Relaxed structures: Co(0001) on Sc2O3(110) (bixbyite structure)

The metal film is strained to fit the substrate, and the learned potential PET-MAD placed it. DFT then relaxed the substrate's upper half and the film's two nearest planes, with the rest of the film rigid.

The substrate's slab alone (96 O and 64 Sc atoms), relaxed in r2SCAN+rVV10:
160
Lattice="8.4983 0 0 2.8328 16.0246 0 0 0 31.362" pbc="T T F"
O 5.356 1.201 5.5
O 4.779 6.732 5.508
O 2.523 9.213 5.5
O 10.444 14.744 5.508
Sc 1.056 5.086 5.617
O 8.932 7.026 5.58
Sc 6.721 13.098 5.617
O 6.099 15.039 5.58
O 2.112 3.327 5.669
O 7.778 11.339 5.669
Sc 4.031 2.662 5.793
O 7.66 4.728 5.83
Sc 6.845 6.725 5.796
Sc 9.697 10.675 5.793
O 4.827 12.741 5.83
Sc 4.013 14.737 5.796
O 0.856 0.672 5.874
O 6.522 8.684 5.874
Sc 7.277 0.722 5.96
Sc 4.444 8.734 5.96
O 4.845 3.979 7
Sc 1.595 7.855 7.01
O 10.511 11.991 7
Sc 7.261 15.867 7.01
Sc 1.361 2.012 7.245
O 2.139 5.746 7.156
Sc 7.027 10.024 7.245
O 7.804 13.758 7.156
O 7.809 2.316 7.304
Sc 4.238 5.977 7.326
O 4.976 10.328 7.304
Sc 9.903 13.989 7.326
O 3.474 1.665 7.42
O 9.14 9.677 7.42
Sc 6.873 4.112 7.621
Sc 4.04 12.124 7.621
O 6.303 6.198 7.683
O 3.655 7.965 7.674
O 3.47 14.211 7.683
O 9.321 15.977 7.674
O 0.818 0.731 8.933
Sc 4.021 3.147 8.887
O 9.319 7.304 8.915
O 6.483 8.743 8.933
Sc 9.687 11.159 8.887
O 6.487 15.316 8.915
O 1.894 3.238 8.996
O 7.559 11.25 8.996
Sc 7.296 1.279 9.107
Sc 1.614 5.287 9.134
Sc 4.463 9.291 9.107
Sc 7.28 13.3 9.134
O 8.089 4.862 9.195
O 5.256 12.874 9.195
O 6.062 3.002 9.269
O 3.776 5.174 9.267
O 3.229 11.015 9.269
O 9.441 13.187 9.267
Sc 7.292 6.878 9.362
Sc 4.459 14.89 9.362
O 6.336 0.096 10.507
O 3.503 8.108 10.507
Sc 1.61 1.864 10.559
O 3.761 2.042 10.587
Sc 7.275 9.876 10.559
O 9.427 10.054 10.587
Sc 7.076 4.009 10.836
O 6.078 5.863 10.77
Sc 1.416 8.01 10.808
Sc 4.243 12.021 10.836
O 3.245 13.876 10.77
Sc 7.081 16.023 10.808
O 8.086 2.149 10.91
O 5.253 10.161 10.91
O 1.897 5.97 11.083
Sc 4.046 6.153 11.085
O 7.563 13.982 11.083
Sc 9.712 14.165 11.085
O 7.829 7.912 11.157
O 4.996 15.925 11.157
Sc 6.876 1.147 12.319
Sc 4.043 9.16 12.319
O 1.894 2.821 12.402
O 8.089 4.99 12.41
O 7.56 10.833 12.402
O 5.256 13.002 12.41
O 6.07 3.139 12.473
O 3.237 11.152 12.473
Sc 4.039 2.721 12.59
Sc 6.878 6.715 12.57
Sc 9.705 10.733 12.59
Sc 4.045 14.728 12.57
O 4.844 0.722 12.72
O 3.76 4.774 12.662
O 4.843 7.283 12.732
O 2.011 8.734 12.72
O 9.425 12.787 12.662
O 10.509 15.296 12.732
Sc 1.614 4.873 12.848
Sc 7.28 12.886 12.848
O 7.821 1.776 14.045
O 7.697 7.995 13.977
O 4.988 9.788 14.045
O 4.864 16.008 13.977
Sc 7.284 3.85 14.052
Sc 4.451 11.862 14.052
Sc 1.414 2.002 14.259
Sc 4.239 6.008 14.293
O 2.166 6.34 14.259
Sc 7.079 10.014 14.259
Sc 9.905 14.021 14.293
O 7.831 14.352 14.259
O 6.326 5.66 14.366
O 3.494 13.672 14.366
Sc 4.029 0.152 14.513
Sc 9.694 8.164 14.513
O 3.49 2.231 14.574
O 9.155 10.243 14.574
O 0.822 4.009 14.651
O 6.487 12.021 14.651
Sc 6.846 7.106 15.805
Sc 4.013 15.118 15.805
O 6.454 3.248 15.867
O 3.641 4.715 15.919
O 4.737 7.242 15.9
O 3.621 11.261 15.867
O 9.306 12.728 15.919
O 10.403 15.254 15.9
O 0.93 1.198 16.133
Sc 7.281 1.267 16.063
Sc 1.636 5.294 16.142
O 6.595 9.21 16.133
Sc 4.449 9.279 16.063
Sc 7.302 13.306 16.142
O 5.215 0.88 16.156
O 8.916 7.011 16.218
O 2.382 8.893 16.156
O 6.083 15.023 16.218
Sc 4.385 2.84 16.459
Sc 10.05 10.852 16.459
O 9.204 4.085 17.477
Sc 4.487 5.781 17.463
O 6.58 5.99 17.46
O 6.372 12.097 17.477
Sc 10.152 13.793 17.463
O 3.748 14.003 17.46
Sc 7.033 3.984 17.646
Sc 9.903 7.987 17.61
Sc 4.2 11.997 17.646
Sc 7.07 15.999 17.61
O 3.154 1.708 17.816
Sc 1.152 2.216 17.805
O 2.604 6.429 17.837
O 8.82 9.72 17.816
Sc 6.817 10.229 17.805
O 8.27 14.441 17.837
O 7.653 1.958 17.983
O 4.82 9.97 17.983
O 5.056 3.921 18.064
O 2.224 11.934 18.064

The strained film alone (104 Co atoms), relaxed in r2SCAN+rVV10:
104
Lattice="8.4983 0 0 2.8328 16.0246 0 0 0 31.362" pbc="T T F"
Co 1.715 0.532 20.258
Co 5.964 0.532 20.258
Co 3.894 1.765 20.259
Co 8.143 1.765 20.258
Co 1.824 2.998 20.258
Co 6.073 2.998 20.258
Co 4.003 4.23 20.258
Co 8.252 4.23 20.259
Co 1.933 5.463 20.259
Co 6.182 5.463 20.259
Co 4.112 6.696 20.258
Co 8.361 6.696 20.258
Co 2.042 7.928 20.258
Co 6.291 7.928 20.258
Co 4.221 9.161 20.258
Co 8.47 9.161 20.258
Co 2.151 10.393 20.258
Co 6.4 10.393 20.258
Co 4.33 11.626 20.258
Co 8.579 11.626 20.258
Co 6.509 12.859 20.258
Co 10.758 12.859 20.258
Co 4.439 14.091 20.258
Co 8.688 14.091 20.259
Co 6.618 15.324 20.258
Co 10.867 15.324 20.258
Co 0.293 0.49 22.186
Co 4.543 0.49 22.186
Co 2.472 1.723 22.186
Co 6.722 1.723 22.186
Co 4.651 2.956 22.186
Co 8.901 2.956 22.186
Co 2.581 4.188 22.186
Co 6.831 4.188 22.186
Co 4.76 5.421 22.186
Co 9.01 5.421 22.186
Co 2.69 6.654 22.186
Co 6.939 6.654 22.186
Co 4.869 7.886 22.186
Co 9.119 7.886 22.186
Co 2.799 9.119 22.186
Co 7.048 9.119 22.186
Co 4.978 10.352 22.186
Co 9.228 10.352 22.186
Co 2.908 11.584 22.186
Co 7.157 11.584 22.186
Co 5.087 12.817 22.186
Co 9.336 12.817 22.186
Co 3.017 14.05 22.186
Co 7.266 14.05 22.186
Co 5.196 15.282 22.186
Co 9.445 15.282 22.186
Co 1.716 0.538 24.231
Co 5.965 0.538 24.231
Co 3.895 1.771 24.231
Co 8.144 1.771 24.231
Co 1.825 3.004 24.231
Co 6.074 3.004 24.231
Co 4.004 4.236 24.231
Co 8.253 4.236 24.231
Co 1.934 5.469 24.231
Co 6.183 5.469 24.231
Co 4.113 6.702 24.231
Co 8.362 6.702 24.231
Co 2.043 7.934 24.231
Co 6.292 7.934 24.231
Co 4.222 9.167 24.231
Co 8.471 9.167 24.231
Co 2.152 10.4 24.231
Co 6.401 10.4 24.231
Co 4.331 11.632 24.231
Co 8.58 11.632 24.231
Co 6.51 12.865 24.231
Co 10.759 12.865 24.231
Co 4.44 14.098 24.231
Co 8.689 14.098 24.231
Co 6.619 15.33 24.231
Co 10.868 15.33 24.231
Co 0.3 0.538 26.235
Co 4.549 0.538 26.235
Co 2.479 1.771 26.235
Co 6.728 1.771 26.235
Co 4.658 3.003 26.235
Co 8.907 3.003 26.235
Co 2.588 4.236 26.235
Co 6.837 4.236 26.235
Co 4.767 5.469 26.235
Co 9.016 5.469 26.235
Co 2.697 6.702 26.235
Co 6.946 6.702 26.235
Co 4.876 7.934 26.235
Co 9.125 7.934 26.235
Co 2.806 9.167 26.235
Co 7.055 9.167 26.235
Co 4.985 10.399 26.235
Co 9.234 10.399 26.235
Co 2.915 11.632 26.235
Co 7.164 11.632 26.235
Co 5.094 12.865 26.235
Co 9.343 12.865 26.235
Co 3.024 14.098 26.235
Co 7.273 14.098 26.235
Co 5.203 15.33 26.235
Co 9.452 15.33 26.235
